Relaxed structures from a DFT study of the bcc Mo(110) / 7.2 C atoms per nm² / hcp Ru(0001) junction

They can include metastable forms and reference structures, such as a clean host or a free molecule. Learned potentials proposed many of the starting structures, and made any amorphous part.

The stack (C7Mo68Ru75), relaxed in r2SCAN under constraints:
150
Lattice="8.1493 0 0 1.434 11.8575 0 0 0 34" pbc="T T F"
Mo 1.506 0.423 6.5
Mo 4.519 1.27 6.5
Mo 7.532 2.117 6.5
Mo 2.396 2.964 6.5
Mo 5.409 3.811 6.5
Mo 8.422 4.658 6.5
Mo 3.285 5.505 6.5
Mo 6.298 6.352 6.5
Mo 1.162 7.199 6.5
Mo 4.175 8.046 6.5
Mo 7.187 8.893 6.5
Mo 2.051 9.74 6.5
Mo 5.064 10.587 6.5
Mo 8.077 11.434 6.5
Mo 0 0 8.745
Mo 3.013 0.847 8.745
Mo 6.026 1.694 8.745
Mo 0.889 2.541 8.745
Mo 3.902 3.388 8.745
Mo 6.915 4.235 8.745
Mo 1.779 5.082 8.745
Mo 4.792 5.929 8.745
Mo 7.805 6.776 8.745
Mo 2.668 7.623 8.745
Mo 5.681 8.47 8.745
Mo 8.694 9.317 8.745
Mo 3.558 10.164 8.745
Mo 6.57 11.011 8.745
Mo 1.519 0.393 10.97
Mo 4.546 1.254 10.963
Mo 7.555 2.113 10.979
Mo 2.394 3.005 10.982
Mo 5.416 3.824 11.027
Mo 8.396 4.668 11.013
Mo 3.263 5.498 10.993
Mo 6.273 6.34 11.002
Mo 1.129 7.186 10.968
Mo 4.166 8.054 10.973
Mo 7.178 8.914 10.995
Mo 2.054 9.749 10.991
Mo 5.075 10.597 11.005
Mo 8.091 11.404 10.981
Mo 3.03 0.96 13.12
Mo 6.149 1.52 13.131
Mo 0.945 2.45 13.163
Mo 7.705 6.876 13.245
Mo 2.569 7.691 13.155
Mo 5.619 8.501 13.202
Mo 8.691 9.362 13.229
Mo 4.056 3.293 13.275
Mo 4.696 5.985 13.283
Mo 3.615 10.189 13.31
Mo 1.507 11.822 13.298
Mo 6.982 4.157 13.433
Mo 1.744 5.061 13.355
Mo 6.575 10.971 13.423
C 3.336 4.763 14.634
C 6.395 5.699 14.63
C 5.725 2.845 14.683
C 0.515 3.908 14.742
C 4.9 11.559 14.667
C 1 7.639 14.807
C 3.934 8.309 14.767
Mo 1.682 0.333 15.612
Mo 4.678 1.225 15.559
Mo 7.606 2.257 15.576
Mo 2.247 3.136 15.601
Mo 2.822 6.567 15.646
Mo 7.487 8.891 15.635
Mo 2.112 9.383 15.595
Mo 8.339 11.449 15.615
Mo 8.272 5.765 15.672
Mo 5.019 4.445 15.761
Mo 5.564 7.164 15.757
Mo 4.928 9.874 15.777
Ru 1.73 11.071 17.744
Ru 1.574 1.634 17.847
Ru 7.073 11.048 17.797
Ru 6.983 1.538 17.89
Ru 4.307 1.633 17.937
Ru 3.023 3.984 17.891
Ru 8.471 3.993 17.857
Ru 1.619 6.305 17.942
Ru 4.373 6.311 17.915
Ru 7.122 6.336 17.934
Ru 3.084 8.682 17.862
Ru 5.817 8.692 17.931
Ru 8.553 8.699 17.916
Ru 4.397 11.136 17.924
Ru 5.798 3.894 17.997
Ru 1.599 0.025 20.017
Ru 4.333 0.023 20.004
Ru 2.972 2.399 20.026
Ru 8.401 2.373 19.996
Ru 1.663 4.746 20.004
Ru 4.386 4.756 20.047
Ru 7.1 4.765 20.028
Ru 3.031 7.133 20.031
Ru 8.454 7.145 20.028
Ru 1.728 9.512 19.991
Ru 4.41 9.513 20.003
Ru 7.156 9.512 20
Ru 8.484 11.836 19.981
Ru 5.696 2.362 20.052
Ru 5.727 7.125 20.05
Ru 1.622 1.591 22.122
Ru 4.336 1.586 22.14
Ru 7.065 1.575 22.128
Ru 3.006 3.97 22.14
Ru 5.729 3.963 22.149
Ru 8.443 3.957 22.118
Ru 1.661 6.332 22.13
Ru 4.379 6.338 22.142
Ru 7.098 6.339 22.138
Ru 3.044 8.709 22.136
Ru 5.764 8.715 22.121
Ru 8.482 8.717 22.144
Ru 1.693 11.076 22.126
Ru 4.407 11.083 22.131
Ru 7.125 11.078 22.127
Ru 1.62 0.013 24.251
Ru 4.336 0.013 24.251
Ru 7.053 0.013 24.251
Ru 2.993 2.385 24.251
Ru 5.71 2.385 24.251
Ru 8.426 2.385 24.251
Ru 1.65 4.756 24.251
Ru 4.367 4.756 24.251
Ru 7.083 4.756 24.251
Ru 3.024 7.128 24.251
Ru 5.74 7.128 24.251
Ru 8.457 7.128 24.251
Ru 1.681 9.499 24.251
Ru 4.397 9.499 24.251
Ru 7.114 9.499 24.251
Ru 1.632 1.591 26.373
Ru 4.349 1.591 26.373
Ru 7.065 1.591 26.373
Ru 3.006 3.963 26.373
Ru 5.722 3.963 26.373
Ru 8.439 3.963 26.373
Ru 1.663 6.334 26.373
Ru 4.379 6.334 26.373
Ru 7.096 6.334 26.373
Ru 3.036 8.706 26.373
Ru 5.753 8.706 26.373
Ru 8.469 8.706 26.373
Ru 1.693 11.077 26.373
Ru 4.41 11.077 26.373
Ru 7.126 11.077 26.373

The stack (C7Mo68Ru75), relaxed in r2SCAN under constraints:
150
Lattice="8.1493 0 0 1.434 11.8575 0 0 0 34" pbc="T T F"
Mo 1.506 0.423 6.5
Mo 4.519 1.27 6.5
Mo 7.532 2.117 6.5
Mo 2.396 2.964 6.5
Mo 5.409 3.811 6.5
Mo 8.422 4.658 6.5
Mo 3.285 5.505 6.5
Mo 6.298 6.352 6.5
Mo 1.162 7.199 6.5
Mo 4.175 8.046 6.5
Mo 7.187 8.893 6.5
Mo 2.051 9.74 6.5
Mo 5.064 10.587 6.5
Mo 8.077 11.434 6.5
Mo 0 0 8.745
Mo 3.013 0.847 8.745
Mo 6.026 1.694 8.745
Mo 0.889 2.541 8.745
Mo 3.902 3.388 8.745
Mo 6.915 4.235 8.745
Mo 1.779 5.082 8.745
Mo 4.792 5.929 8.745
Mo 7.805 6.776 8.745
Mo 2.668 7.623 8.745
Mo 5.681 8.47 8.745
Mo 8.694 9.317 8.745
Mo 3.558 10.164 8.745
Mo 6.57 11.011 8.745
Mo 2.07 9.719 10.942
Mo 1.539 0.413 10.954
Mo 4.552 1.266 10.999
Mo 7.546 2.124 11.008
Mo 2.384 3.015 10.993
Mo 5.414 3.821 11.037
Mo 8.382 4.658 11.018
Mo 3.267 5.506 10.992
Mo 6.268 6.345 11.009
Mo 1.13 7.184 10.955
Mo 4.177 8.052 10.961
Mo 7.184 8.91 10.982
Mo 5.088 10.599 11.007
Mo 8.08 11.418 10.979
Mo 3.031 0.953 13.127
Mo 2.582 7.7 13.134
Mo 1.547 11.673 13.104
Mo 7.723 6.881 13.246
Mo 5.664 8.464 13.204
Mo 8.689 9.336 13.21
Mo 6.188 1.552 13.252
Mo 0.877 2.44 13.265
Mo 4.01 3.33 13.28
Mo 1.706 5.071 13.305
Mo 4.652 6.006 13.308
Mo 3.648 10.161 13.3
Mo 6.872 4.373 13.423
Mo 6.575 10.974 13.429
C 7.971 1.166 14.641
C 3.275 4.802 14.611
C 5.606 2.947 14.679
C 8.605 4.045 14.671
C 4.013 8.182 14.725
C 4.874 11.515 14.697
C 1.041 7.667 14.784
Mo 1.63 0.38 15.571
Mo 4.596 1.226 15.568
Mo 2.169 3.273 15.65
Mo 5.782 6.907 15.638
Mo 7.505 8.847 15.626
Mo 2.138 9.377 15.597
Mo 8.347 11.494 15.591
Mo 8.362 5.854 15.71
Mo 2.834 6.585 15.668
Mo 7.384 2.737 15.777
Mo 4.932 9.765 15.758
Mo 4.814 4.398 15.881
Ru 1.758 11.019 17.727
Ru 7.124 10.989 17.777
Ru 7.026 1.474 17.925
Ru 1.682 1.583 17.877
Ru 8.542 3.949 17.88
Ru 7.154 6.232 17.939
Ru 4.44 6.267 17.897
Ru 3.13 8.624 17.853
Ru 5.855 8.575 17.879
Ru 8.597 8.626 17.9
Ru 4.446 11.061 17.92
Ru 4.37 1.575 17.974
Ru 5.889 3.828 18.029
Ru 3.056 3.888 17.966
Ru 1.696 6.237 17.978
Ru 0.326 2.301 20.017
Ru 3.088 7.07 20.042
Ru 8.51 7.076 20.043
Ru 1.774 9.448 19.992
Ru 4.471 9.443 19.99
Ru 7.202 9.435 19.981
Ru 3.091 11.811 20.02
Ru 5.826 11.801 20.013
Ru 8.539 11.755 20.006
Ru 3.039 2.324 20.063
Ru 5.76 2.295 20.067
Ru 1.729 4.69 20.071
Ru 4.443 4.706 20.075
Ru 7.163 4.703 20.07
Ru 5.783 7.056 20.054
Ru 1.684 1.514 22.145
Ru 7.128 1.5 22.145
Ru 8.505 3.881 22.139
Ru 3.105 8.642 22.138
Ru 5.822 8.644 22.128
Ru 1.756 11.005 22.135
Ru 4.468 11.005 22.144
Ru 7.185 11.001 22.139
Ru 4.403 1.513 22.163
Ru 3.072 3.898 22.165
Ru 5.789 3.89 22.167
Ru 1.724 6.273 22.156
Ru 4.44 6.277 22.16
Ru 7.157 6.274 22.158
Ru 8.539 8.645 22.153
Ru 0.34 2.313 24.267
Ru 3.056 2.313 24.267
Ru 5.773 2.313 24.267
Ru 1.713 4.684 24.267
Ru 4.43 4.684 24.267
Ru 7.146 4.684 24.267
Ru 3.086 7.056 24.267
Ru 5.803 7.056 24.267
Ru 8.519 7.056 24.267
Ru 1.743 9.427 24.267
Ru 4.46 9.427 24.267
Ru 7.176 9.427 24.267
Ru 3.117 11.799 24.267
Ru 5.833 11.799 24.267
Ru 8.55 11.799 24.267
Ru 1.695 1.519 26.388
Ru 4.412 1.519 26.388
Ru 7.128 1.519 26.388
Ru 3.069 3.891 26.388
Ru 5.785 3.891 26.388
Ru 8.501 3.891 26.388
Ru 1.726 6.262 26.388
Ru 4.442 6.262 26.388
Ru 7.158 6.262 26.388
Ru 3.099 8.634 26.388
Ru 5.815 8.634 26.388
Ru 8.532 8.634 26.388
Ru 1.756 11.005 26.388
Ru 4.472 11.005 26.388
Ru 7.189 11.005 26.388

The stack (C7Mo68Ru75), relaxed in r2SCAN under constraints:
150
Lattice="8.1493 0 0 1.434 11.8575 0 0 0 34" pbc="T T F"
Mo 1.506 0.423 6.5
Mo 4.519 1.27 6.5
Mo 7.532 2.117 6.5
Mo 2.396 2.964 6.5
Mo 5.409 3.811 6.5
Mo 8.422 4.658 6.5
Mo 3.285 5.505 6.5
Mo 6.298 6.352 6.5
Mo 1.162 7.199 6.5
Mo 4.175 8.046 6.5
Mo 7.187 8.893 6.5
Mo 2.051 9.74 6.5
Mo 5.064 10.587 6.5
Mo 8.077 11.434 6.5
Mo 0 0 8.745
Mo 3.013 0.847 8.745
Mo 6.026 1.694 8.745
Mo 0.889 2.541 8.745
Mo 3.902 3.388 8.745
Mo 6.915 4.235 8.745
Mo 1.779 5.082 8.745
Mo 4.792 5.929 8.745
Mo 7.805 6.776 8.745
Mo 2.668 7.623 8.745
Mo 5.681 8.47 8.745
Mo 8.694 9.317 8.745
Mo 3.558 10.164 8.745
Mo 6.57 11.011 8.745
Mo 1.512 0.42 10.957
Mo 4.556 1.261 10.992
Mo 7.542 2.126 11.023
Mo 2.411 2.963 11.023
Mo 5.414 3.821 11.035
Mo 8.423 4.659 11.015
Mo 3.269 5.493 10.977
Mo 6.281 6.351 10.984
Mo 1.126 7.188 10.962
Mo 4.16 8.039 10.96
Mo 7.174 8.911 10.974
Mo 2.038 9.751 10.954
Mo 5.08 10.573 10.958
Mo 8.076 11.448 11.013
Mo 3.108 0.648 13.131
Mo 2.561 7.68 13.143
Mo 0.055 0.011 13.247
Mo 7.673 6.91 13.241
Mo 5.58 8.556 13.196
Mo 8.677 9.367 13.203
Mo 3.499 10.157 13.196
Mo 6.112 1.687 13.346
Mo 1.051 2.439 13.265
Mo 3.933 3.222 13.293
Mo 7.019 4.196 13.331
Mo 1.766 5.146 13.325
Mo 4.737 5.913 13.273
Mo 6.629 10.992 13.326
C 2.747 2.031 14.647
C 3.518 4.851 14.6
C 6.365 5.703 14.63
C 8.617 3.96 14.694
C 3.916 8.433 14.724
C 0.963 7.669 14.823
Mo 1.639 0.517 15.594
Mo 4.513 1.189 15.566
Mo 7.593 2.327 15.613
Mo 5.251 4.168 15.636
Mo 8.225 5.862 15.648
Mo 2.877 6.619 15.618
Mo 7.388 8.992 15.578
Mo 2.068 9.345 15.597
Mo 4.724 10.282 15.557
Mo 8.516 11.514 15.59
Mo 5.515 7.261 15.689
Mo 2.224 3.678 15.766
C 6.595 11.012 16.052
Ru 0.282 0.403 17.83
Ru 3.067 0.387 17.833
Ru 5.744 0.363 17.839
Ru 4.387 2.669 17.833
Ru 1.736 7.467 17.822
Ru 5.887 9.815 17.835
Ru 8.636 9.845 17.826
Ru 3.18 9.892 17.848
Ru 1.668 2.617 17.917
Ru 7.051 2.794 17.913
Ru 3.139 5.087 17.866
Ru 5.878 5.159 17.865
Ru 4.423 7.45 17.93
Ru 7.182 7.455 17.866
Ru 8.561 5.046 17.962
Ru 0.311 1.923 20.01
Ru 3.059 1.925 19.986
Ru 5.763 1.923 19.988
Ru 1.753 4.278 20.002
Ru 4.462 4.312 19.983
Ru 7.161 4.316 20.026
Ru 3.067 6.67 19.99
Ru 5.806 6.686 20.007
Ru 8.538 6.668 19.987
Ru 7.219 9.033 19.988
Ru 1.772 9.051 19.97
Ru 4.484 9.052 19.973
Ru 3.113 11.42 19.978
Ru 5.848 11.397 19.975
Ru 8.561 11.401 20.002
Ru 0.335 0.344 22.106
Ru 3.056 0.345 22.087
Ru 5.767 0.344 22.102
Ru 1.707 2.709 22.11
Ru 4.423 2.724 22.102
Ru 7.136 2.721 22.12
Ru 3.093 5.095 22.11
Ru 5.802 5.103 22.112
Ru 8.529 5.094 22.123
Ru 1.742 7.469 22.108
Ru 4.449 7.466 22.115
Ru 7.181 7.469 22.1
Ru 3.119 9.838 22.103
Ru 5.837 9.835 22.101
Ru 8.554 9.832 22.103
Ru 0.352 1.93 24.224
Ru 3.069 1.93 24.224
Ru 5.785 1.93 24.224
Ru 1.726 4.301 24.224
Ru 4.442 4.301 24.224
Ru 7.159 4.301 24.224
Ru 3.099 6.673 24.224
Ru 5.816 6.673 24.224
Ru 8.532 6.673 24.224
Ru 1.756 9.044 24.224
Ru 4.473 9.044 24.224
Ru 7.189 9.044 24.224
Ru 3.129 11.416 24.224
Ru 5.846 11.416 24.224
Ru 8.562 11.416 24.224
Ru 0.34 0.351 26.345
Ru 3.056 0.351 26.345
Ru 5.773 0.351 26.345
Ru 1.713 2.723 26.345
Ru 4.43 2.723 26.345
Ru 7.146 2.723 26.345
Ru 3.087 5.094 26.345
Ru 5.803 5.094 26.345
Ru 8.52 5.094 26.345
Ru 1.744 7.466 26.345
Ru 4.46 7.466 26.345
Ru 7.177 7.466 26.345
Ru 3.117 9.838 26.345
Ru 5.833 9.838 26.345
Ru 8.55 9.838 26.345

The stack (C7Mo69Ru75), relaxed in r2SCAN under constraints:
151
Lattice="8.1493 0 0 1.434 11.8575 0 0 0 34" pbc="T T F"
Mo 1.506 0.423 6.5
Mo 4.519 1.27 6.5
Mo 7.532 2.117 6.5
Mo 2.396 2.964 6.5
Mo 5.409 3.811 6.5
Mo 8.422 4.658 6.5
Mo 3.285 5.505 6.5
Mo 6.298 6.352 6.5
Mo 1.162 7.199 6.5
Mo 4.175 8.046 6.5
Mo 7.187 8.893 6.5
Mo 2.051 9.74 6.5
Mo 5.064 10.587 6.5
Mo 8.077 11.434 6.5
Mo 0 0 8.745
Mo 3.013 0.847 8.745
Mo 6.026 1.694 8.745
Mo 0.889 2.541 8.745
Mo 3.902 3.388 8.745
Mo 6.915 4.235 8.745
Mo 1.779 5.082 8.745
Mo 4.792 5.929 8.745
Mo 7.805 6.776 8.745
Mo 2.668 7.623 8.745
Mo 5.681 8.47 8.745
Mo 8.694 9.317 8.745
Mo 3.558 10.164 8.745
Mo 6.57 11.011 8.745
Mo 1.516 0.413 10.963
Mo 4.548 1.265 10.987
Mo 7.545 2.107 10.993
Mo 2.412 2.966 11.007
Mo 5.403 3.828 11.004
Mo 8.432 4.638 10.995
Mo 3.249 5.51 10.998
Mo 6.266 6.36 10.963
Mo 1.137 7.212 10.994
Mo 4.151 8.058 10.985
Mo 7.183 8.906 10.985
Mo 2.042 9.755 10.978
Mo 5.076 10.579 10.959
Mo 8.086 11.443 11.011
Mo 3.12 0.688 13.162
Mo 1.056 2.419 13.248
Mo 6.994 4.122 13.233
Mo 7.694 6.71 13.167
Mo 2.586 7.741 13.238
Mo 5.605 8.596 13.228
Mo 3.513 10.201 13.231
Mo 0.061 0.01 13.269
Mo 6.086 1.689 13.284
Mo 3.9 3.305 13.271
Mo 4.72 5.946 13.254
Mo 8.652 9.365 13.29
Mo 6.615 11.064 13.303
Mo 1.731 5.207 13.361
C 6.297 5.63 14.527
C 7.303 8.218 14.472
C 0.497 3.85 14.597
C 3.453 4.946 14.616
C 2.724 2.093 14.667
C 4.027 8.583 14.828
Mo 1.641 0.565 15.636
Mo 4.567 1.502 15.563
Mo 8.882 7.347 15.619
Mo 4.84 10.466 15.608
Mo 8.427 11.731 15.589
Mo 7.504 2.352 15.67
Mo 3.272 6.742 15.747
Mo 5.786 7.32 15.696
Mo 2.215 9.527 15.676
Mo 2.236 3.726 15.767
Mo 5.097 4.375 15.779
Mo 7.721 5.094 15.892
Mo 7.355 9.578 15.953
C 6.403 11.608 16.641
Ru 3.341 0.739 17.915
Ru 0.524 0.783 17.91
Ru 3.386 5.381 17.948
Ru 7.438 7.817 17.939
Ru 2.04 7.899 17.913
Ru 6.083 0.809 17.956
Ru 4.653 3.036 17.963
Ru 7.406 3.152 18.022
Ru 0.754 5.548 18.014
Ru 6.071 5.52 17.978
Ru 4.708 7.87 18.008
Ru 8.888 10.242 17.957
Ru 3.386 10.257 17.957
Ru 1.956 3.057 18.087
Ru 6.069 10.191 18.097
Ru 0.587 2.304 20.131
Ru 3.326 2.289 20.113
Ru 6.041 2.34 20.099
Ru 2.012 4.67 20.125
Ru 4.716 4.683 20.109
Ru 7.436 4.732 20.097
Ru 3.354 7.038 20.091
Ru 6.057 7.073 20.092
Ru 8.805 7.084 20.096
Ru 2.021 9.44 20.113
Ru 4.698 9.426 20.134
Ru 7.472 9.418 20.104
Ru 3.371 11.811 20.074
Ru 6.1 11.82 20.134
Ru 8.817 11.794 20.104
Ru 0.594 0.731 22.218
Ru 3.308 0.731 22.222
Ru 6.035 0.744 22.219
Ru 1.968 3.101 22.24
Ru 4.688 3.114 22.231
Ru 7.403 3.127 22.229
Ru 3.351 5.484 22.227
Ru 6.066 5.485 22.225
Ru 8.787 5.49 22.228
Ru 7.436 7.849 22.225
Ru 2.007 7.857 22.219
Ru 4.715 7.853 22.232
Ru 3.367 10.236 22.229
Ru 6.094 10.224 22.228
Ru 8.81 10.223 22.234
Ru 0.612 2.32 24.342
Ru 3.329 2.32 24.342
Ru 6.045 2.32 24.342
Ru 1.986 4.691 24.342
Ru 4.702 4.691 24.342
Ru 7.419 4.691 24.342
Ru 3.359 7.063 24.342
Ru 6.075 7.063 24.342
Ru 8.792 7.063 24.342
Ru 2.016 9.434 24.342
Ru 4.732 9.434 24.342
Ru 7.449 9.434 24.342
Ru 3.389 11.806 24.342
Ru 6.106 11.806 24.342
Ru 8.822 11.806 24.342
Ru 0.6 0.742 26.463
Ru 3.316 0.742 26.463
Ru 6.033 0.742 26.463
Ru 1.973 3.113 26.463
Ru 4.69 3.113 26.463
Ru 7.406 3.113 26.463
Ru 3.347 5.485 26.463
Ru 6.063 5.485 26.463
Ru 8.779 5.485 26.463
Ru 2.004 7.856 26.463
Ru 4.72 7.856 26.463
Ru 7.436 7.856 26.463
Ru 3.377 10.228 26.463
Ru 6.093 10.228 26.463
Ru 8.81 10.228 26.463

The stack (C7Mo68Ru75), relaxed in r2SCAN under constraints:
150
Lattice="8.1493 0 0 1.434 11.8575 0 0 0 34" pbc="T T F"
Mo 1.506 0.423 6.5
Mo 4.519 1.27 6.5
Mo 7.532 2.117 6.5
Mo 2.396 2.964 6.5
Mo 5.409 3.811 6.5
Mo 8.422 4.658 6.5
Mo 3.285 5.505 6.5
Mo 6.298 6.352 6.5
Mo 1.162 7.199 6.5
Mo 4.175 8.046 6.5
Mo 7.187 8.893 6.5
Mo 2.051 9.74 6.5
Mo 5.064 10.587 6.5
Mo 8.077 11.434 6.5
Mo 0 0 8.745
Mo 3.013 0.847 8.745
Mo 6.026 1.694 8.745
Mo 0.889 2.541 8.745
Mo 3.902 3.388 8.745
Mo 6.915 4.235 8.745
Mo 1.779 5.082 8.745
Mo 4.792 5.929 8.745
Mo 7.805 6.776 8.745
Mo 2.668 7.623 8.745
Mo 5.681 8.47 8.745
Mo 8.694 9.317 8.745
Mo 3.558 10.164 8.745
Mo 6.57 11.011 8.745
Mo 1.508 0.42 10.968
Mo 4.555 1.264 10.982
Mo 7.543 2.125 11.023
Mo 2.405 2.965 11.016
Mo 5.409 3.825 11.033
Mo 8.421 4.657 11.014
Mo 3.27 5.498 10.98
Mo 6.285 6.349 10.984
Mo 1.14 7.19 10.972
Mo 4.166 8.042 10.963
Mo 7.181 8.913 10.972
Mo 2.045 9.756 10.962
Mo 5.08 10.571 10.954
Mo 8.09 11.452 11.01
Mo 3.112 0.665 13.13
Mo 7.686 6.885 13.217
Mo 2.588 7.694 13.155
Mo 5.589 8.547 13.208
Mo 8.669 9.35 13.21
Mo 3.516 10.179 13.196
Mo 0.03 0 13.284
Mo 6.078 1.712 13.331
Mo 1.023 2.442 13.269
Mo 3.905 3.252 13.268
Mo 7.009 4.201 13.331
Mo 1.766 5.134 13.321
Mo 4.739 5.915 13.286
Mo 6.615 10.998 13.284
C 2.694 2.005 14.634
C 3.513 4.851 14.627
C 8.626 3.956 14.709
C 6.358 5.73 14.655
C 1.032 7.666 14.819
C 3.954 8.576 14.776
Mo 2.122 9.484 15.545
Mo 5 10.393 15.495
Mo 8.178 11.483 15.504
Mo 1.567 0.479 15.581
Mo 4.456 1.407 15.604
Mo 7.592 2.313 15.61
Mo 5.259 4.142 15.621
Mo 8.219 5.836 15.644
Mo 2.848 6.609 15.591
Mo 7.493 8.795 15.583
Mo 5.455 7.293 15.726
Mo 2.247 3.639 15.791
C 6.818 10.52 16.759
Ru 2.789 0.324 17.818
Ru 8.161 0.341 17.802
Ru 1.381 7.463 17.755
Ru 5.478 0.37 17.89
Ru 1.306 2.621 17.89
Ru 4.076 2.724 17.865
Ru 6.774 2.73 17.883
Ru 2.75 5.147 17.915
Ru 5.497 5.154 17.909
Ru 4.073 7.382 17.935
Ru 6.877 7.366 17.938
Ru 8.313 9.812 17.922
Ru 2.867 9.881 17.852
Ru 8.206 5.04 17.986
Ru 5.484 9.711 17.974
Ru 1.403 1.107 20.013
Ru 6.816 1.139 19.994
Ru 4.095 1.15 20.001
Ru 2.732 3.491 20.001
Ru 5.443 3.517 20.027
Ru 8.175 3.466 20.021
Ru 1.406 5.898 19.99
Ru 4.128 5.875 20.022
Ru 2.76 8.269 19.999
Ru 8.224 8.257 20.035
Ru 1.475 10.636 19.991
Ru 4.188 10.637 20.011
Ru 6.854 5.869 20.064
Ru 5.507 8.22 20.056
Ru 6.89 10.62 20.053
Ru 2.742 0.342 22.148
Ru 5.456 0.348 22.129
Ru 8.171 0.345 22.13
Ru 1.394 2.704 22.133
Ru 4.103 2.711 22.13
Ru 6.813 2.71 22.133
Ru 2.758 5.079 22.124
Ru 5.479 5.084 22.146
Ru 8.208 5.073 22.147
Ru 1.424 7.461 22.121
Ru 4.123 7.458 22.129
Ru 2.806 9.833 22.128
Ru 5.514 9.822 22.146
Ru 8.244 9.832 22.133
Ru 6.863 7.458 22.157
Ru 1.38 1.134 24.252
Ru 4.096 1.134 24.252
Ru 6.812 1.134 24.252
Ru 2.753 3.505 24.252
Ru 5.469 3.505 24.252
Ru 8.186 3.505 24.252
Ru 1.41 5.877 24.252
Ru 4.126 5.877 24.252
Ru 6.843 5.877 24.252
Ru 2.783 8.248 24.252
Ru 5.5 8.248 24.252
Ru 8.216 8.248 24.252
Ru 1.44 10.62 24.252
Ru 4.157 10.62 24.252
Ru 6.873 10.62 24.252
Ru 2.735 0.34 26.374
Ru 5.452 0.34 26.374
Ru 8.168 0.34 26.374
Ru 1.392 2.712 26.374
Ru 4.108 2.712 26.374
Ru 6.825 2.712 26.374
Ru 2.765 5.084 26.374
Ru 5.482 5.084 26.374
Ru 8.198 5.084 26.374
Ru 1.422 7.455 26.374
Ru 4.139 7.455 26.374
Ru 6.855 7.455 26.374
Ru 2.796 9.827 26.374
Ru 5.512 9.827 26.374
Ru 8.229 9.827 26.374

The stack (C7Mo68Ru75), relaxed in r2SCAN under constraints:
150
Lattice="8.1493 0 0 1.434 11.8575 0 0 0 34" pbc="T T F"
Mo 1.506 0.423 6.5
Mo 4.519 1.27 6.5
Mo 7.532 2.117 6.5
Mo 2.396 2.964 6.5
Mo 5.409 3.811 6.5
Mo 8.422 4.658 6.5
Mo 3.285 5.505 6.5
Mo 6.298 6.352 6.5
Mo 1.162 7.199 6.5
Mo 4.175 8.046 6.5
Mo 7.187 8.893 6.5
Mo 2.051 9.74 6.5
Mo 5.064 10.587 6.5
Mo 8.077 11.434 6.5
Mo 0 0 8.745
Mo 3.013 0.847 8.745
Mo 6.026 1.694 8.745
Mo 0.889 2.541 8.745
Mo 3.902 3.388 8.745
Mo 6.915 4.235 8.745
Mo 1.779 5.082 8.745
Mo 4.792 5.929 8.745
Mo 7.805 6.776 8.745
Mo 2.668 7.623 8.745
Mo 5.681 8.47 8.745
Mo 8.694 9.317 8.745
Mo 3.558 10.164 8.745
Mo 6.57 11.011 8.745
Mo 1.493 0.44 10.965
Mo 4.525 1.272 11
Mo 7.525 2.112 11.008
Mo 2.391 2.96 10.993
Mo 5.397 3.797 10.975
Mo 8.421 4.65 10.983
Mo 3.286 5.506 11.008
Mo 6.306 6.355 10.982
Mo 1.175 7.203 10.971
Mo 4.178 8.042 10.998
Mo 7.182 8.885 10.996
Mo 2.05 9.74 10.985
Mo 5.073 10.566 10.961
Mo 8.069 11.459 10.987
Mo 3.078 0.734 13.135
Mo 8.67 9.449 13.133
Mo 3.499 10.248 13.145
Mo 6.903 4.151 13.212
Mo 1.721 5.08 13.2
Mo 4.886 5.871 13.2
Mo 8.14 0.03 13.333
Mo 6.011 1.692 13.283
Mo 0.958 2.449 13.304
Mo 3.84 3.401 13.312
Mo 7.864 6.843 13.275
Mo 5.608 8.519 13.301
Mo 6.572 11 13.296
Mo 2.698 7.599 13.362
C 0.977 8.058 14.608
C 2.605 2.102 14.664
C 8.416 3.91 14.664
C 3.353 5.327 14.745
C 6.29 6.975 14.67
C 3.953 8.82 14.667
Mo 4.424 1.51 15.525
Mo 2.117 9.565 15.548
Mo 1.595 0.478 15.576
Mo 7.336 2.262 15.591
Mo 7.384 8.603 15.586
Mo 5.003 10.426 15.551
Mo 8.102 11.382 15.553
Mo 2.074 3.814 15.714
Mo 5.037 4.205 15.666
Mo 7.356 5.401 15.723
Mo 4.475 7.07 15.695
Mo 1.696 6.529 15.778
C 6.312 11.707 16.753
Ru 0.614 0.682 17.828
Ru 3.49 5.329 17.776
Ru 3.497 10.14 17.839
Ru 8.98 10.092 17.845
Ru 3.416 0.651 17.907
Ru 6.214 0.698 17.944
Ru 4.817 2.966 17.895
Ru 7.575 3.081 17.935
Ru 0.792 5.344 17.941
Ru 7.628 7.628 17.877
Ru 2.254 7.81 17.87
Ru 6.283 10.062 17.9
Ru 2.116 2.923 17.988
Ru 6.172 5.413 17.957
Ru 4.943 7.807 17.962
Ru 0.74 2.198 20.044
Ru 3.483 2.187 20.047
Ru 6.194 2.246 20.027
Ru 2.151 4.564 20.011
Ru 4.819 4.569 20.044
Ru 3.528 6.943 19.984
Ru 6.236 6.96 20.042
Ru 8.979 6.955 20.016
Ru 2.176 9.341 20.036
Ru 7.626 9.296 20.004
Ru 4.888 9.364 20.024
Ru 3.5 11.686 19.987
Ru 6.249 11.688 20.05
Ru 8.96 11.674 20.017
Ru 7.551 4.598 20.061
Ru 0.74 0.625 22.134
Ru 3.451 0.617 22.14
Ru 6.178 0.632 22.134
Ru 0.788 5.375 22.137
Ru 3.493 5.379 22.138
Ru 6.201 5.371 22.15
Ru 2.164 7.749 22.135
Ru 7.595 7.741 22.14
Ru 4.867 7.754 22.143
Ru 6.255 10.108 22.139
Ru 2.123 2.996 22.155
Ru 4.836 3 22.165
Ru 7.555 3.008 22.152
Ru 3.526 10.119 22.15
Ru 8.96 10.114 22.158
Ru 0.762 2.208 24.261
Ru 3.478 2.208 24.261
Ru 6.194 2.208 24.261
Ru 2.135 4.58 24.261
Ru 4.851 4.58 24.261
Ru 7.568 4.58 24.261
Ru 3.508 6.951 24.261
Ru 6.225 6.951 24.261
Ru 8.941 6.951 24.261
Ru 2.165 9.323 24.261
Ru 4.882 9.323 24.261
Ru 7.598 9.323 24.261
Ru 3.539 11.694 24.261
Ru 6.255 11.694 24.261
Ru 8.972 11.694 24.261
Ru 0.749 0.63 26.382
Ru 3.466 0.63 26.382
Ru 6.182 0.63 26.382
Ru 2.123 3.002 26.382
Ru 4.839 3.002 26.382
Ru 7.555 3.002 26.382
Ru 0.779 5.373 26.382
Ru 3.496 5.373 26.382
Ru 6.212 5.373 26.382
Ru 2.153 7.745 26.382
Ru 4.869 7.745 26.382
Ru 7.586 7.745 26.382
Ru 3.526 10.116 26.382
Ru 6.243 10.116 26.382
Ru 8.959 10.116 26.382
